Relaxed crystal structures

Sr2AuScO4 (Imma), relaxed in r2SCAN:
{"group": "Imma", "cell": {"a": 5.669, "b": 16.539, "c": 5.708}, "sites": [["Sr", "8h", 0, 0.1056, 0.4928], ["Au", "4e", 0, 0.25, 0.024], ["Sc", "4a", 0, 0, 0], ["O", "8g", 0.25, 0.5061, 0.25], ["O", "8h", 0, 0.1298, 0.03]]}

Sr2AuScO4 (Pbcn), relaxed in r2SCAN:
{"group": "Pbcn", "cell": {"a": 5.691, "b": 5.649, "c": 16.528}, "sites": [["Sr", "8d", 0.492, 0.0123, 0.1092], ["Sc", "4a", 0, 0, 0], ["Au", "4c", 0, -0.0042, 0.25], ["O", "8d", 0.2912, 0.2083, 0.993], ["O", "8d", 0.0372, -0.0061, 0.1303]]}

BaSr3Sc2Ga2O10 (P1), relaxed in r2SCAN:
{"group": "P1", "cell": {"a": 5.952, "b": 5.753, "c": 8.659, "alpha": 70.24, "beta": 70.29, "gamma": 90}, "sites": [["Ba", "1a", 0.8933, 0.3798, 0.2397], ["Sr", "1a", 0.371, 0.8876, 0.223], ["Sr", "1a", 0.6266, 0.1088, 0.7823], ["Sr", "1a", 0.0923, 0.612, 0.7765], ["Sc", "1a", 0.0004, 0.0063, -0.0029], ["Sc", "1a", 0.5009, 0.508, -0.0023], ["Ga", "1a", 0.6743, 0.7304, 0.5053], ["Ga", "1a", 0.3161, 0.2294, 0.5053], ["O", "1a", 0.2653, 0.2631, 0.9774], ["O", "1a", 0.2591, 0.7681, 0.973], ["O", "1a", 0.7345, 0.242, 0.0183], ["O", "1a", 0.7396, 0.7476, 0.0202], ["O", "1a", 0.9197, 0.8645, 0.2915], ["O", "1a", 0.3107, 0.3898, 0.2854], ["O", "1a", 0.7129, 0.6826, 0.713], ["O", "1a", 0.0683, 0.1693, 0.7121], ["O", "1a", 0.5609, 0.4138, 0.5232], ["O", "1a", 0.4143, 0.9179, 0.4996]]}

BaSrScGaO5 (C2), relaxed in r2SCAN:
{"group": "I2", "cell": {"a": 5.982, "b": 5.802, "c": 15.31, "beta": 90.8}, "sites": [["Ba", "4c", 0.0128, 0.5, 0.1197], ["Sr", "4c", 0.4844, -0.0008, 0.1089], ["Sc", "2a", 0, 0.0033, 0], ["Sc", "2b", 0.5, 0.5077, 0], ["Ga", "4c", 0.9299, 0.9879, 0.2501], ["O", "4c", 0.2568, 0.2492, 0.9915], ["O", "4c", 0.2498, 0.759, 0.9888], ["O", "4c", 0.0742, 0.0077, 0.1459], ["O", "4c", 0.4503, 0.5428, 0.1419], ["O", "4c", 0.8174, 0.6864, 0.2617]]}

BaSrScGaO5 (Cc), relaxed in r2SCAN:
{"group": "Ia", "cell": {"a": 15.309, "b": 5.979, "c": 5.805, "beta": 89.37}, "sites": [["Ba", "4a", 0.12, 0.0102, 0.5], ["Sr", "4a", 0.3913, 0.016, 0.4985], ["Sc", "4a", 0.9978, -0.0012, 0.0046], ["Ga", "4a", 0.2557, 0.9305, 0.9868], ["O", "4a", 0.9875, 0.254, 0.2522], ["O", "4a", 0.008, 0.7473, 0.2533], ["O", "4a", 0.1447, 0.0453, 0.0123], ["O", "4a", 0.3572, 0.079, 0.034], ["O", "4a", 0.2619, 0.8174, 0.6853]]}

SrBiScHfO6 (Pc), relaxed in r2SCAN:
{"group": "Pn", "cell": {"a": 5.683, "b": 5.832, "c": 8.21, "beta": 89.66}, "sites": [["Sr", "2a", 0.993, 0.7852, 0.25], ["Bi", "2a", 0.9946, 0.6856, 0.7185], ["Sc", "2a", 0.5007, 0.7576, 0.0006], ["Hf", "2a", 0.4997, 0.7585, 0.5046], ["O", "2a", 0.0926, 0.2306, 0.2565], ["O", "2a", 0.9345, 0.2909, 0.7616], ["O", "2a", 0.7038, 0.0457, 0.0527], ["O", "2a", 0.3138, 0.4355, 0.9915], ["O", "2a", 0.7035, 0.0472, 0.4725], ["O", "2a", 0.283, 0.4772, 0.5612]]}

BaSr3Sc2Ga2O10 (P21), relaxed in r2SCAN:
{"group": "P2_1", "cell": {"a": 5.952, "b": 5.751, "c": 15.216, "beta": 90.4}, "sites": [["Ba", "2a", 0.7648, 0.5007, 0.8701], ["Sr", "2a", 0.2401, -0.0003, 0.8565], ["Sr", "2a", 0.7317, 0.4988, 0.6387], ["Sr", "2a", 0.2766, 0.0018, 0.636], ["Sc", "2a", 0.7569, 0.005, 0.7457], ["Sc", "2a", 0.2531, 0.5075, 0.7463], ["Ga", "2a", 0.6825, 0.9896, 0.0005], ["Ga", "2a", 0.8251, 0.9748, 0.5001], ["O", "2a", 0.0098, 0.2527, 0.7378], ["O", "2a", 1.0037, 0.7569, 0.7327], ["O", "2a", 0.4998, 0.2511, 0.7579], ["O", "2a", 0.5076, 0.7567, 0.7559], ["O", "2a", 0.83, 0.0068, 0.8957], ["O", "2a", 0.2036, 0.5467, 0.8901], ["O", "2a", 0.6893, 0.0313, 0.605], ["O", "2a", 0.3187, 0.5225, 0.6044], ["O", "2a", 0.567, 0.6872, 0.0129], ["O", "2a", 0.9092, 0.6554, 0.5011]]}

BaSr3Sc2Ga2O10 (P-62c), relaxed in r2SCAN:
{"group": "P-62c", "cell": {"a": 5.741, "c": 19.666}, "sites": [["Ba", "2d", "2/3", "1/3", 0.25], ["Sr", "2a", 0, 0, 0], ["Sr", "4f", "1/3", "2/3", 0.0973], ["Sc", "4f", "2/3", "1/3", 0.0634], ["Ga", "4e", 0, 0, 0.1586], ["O", "2b", 0, 0, 0.25], ["O", "6g", 0.434, 0, 0], ["O", "12i", 0.3376, 0.2477, 0.1288]]}

BaSr3Sc2Ga2O10 (Ama2), relaxed in r2SCAN:
{"group": "Ama2", "cell": {"a": 19.449, "b": 9.895, "c": 5.759}, "sites": [["Ba", "4b", 0.25, 0.1664, 0.5187], ["Sr", "4a", 0, 0, 0.9813], ["Sr", "8c", 0.0995, 0.3287, 0.0012], ["Sc", "8c", 0.0636, 0.1633, 0.4987], ["Ga", "8c", 0.1618, -0.0064, 1.0019], ["O", "4b", 0.25, -0.0114, 0.8898], ["O", "4a", 0, 0, 0.42], ["O", "8c", 0.9965, 0.2244, 0.7679], ["O", "8c", 0.1413, 0.1168, 0.2313], ["O", "8c", 0.1129, 0.0393, 0.7408], ["O", "8c", 0.1354, 0.823, 0.092]]}
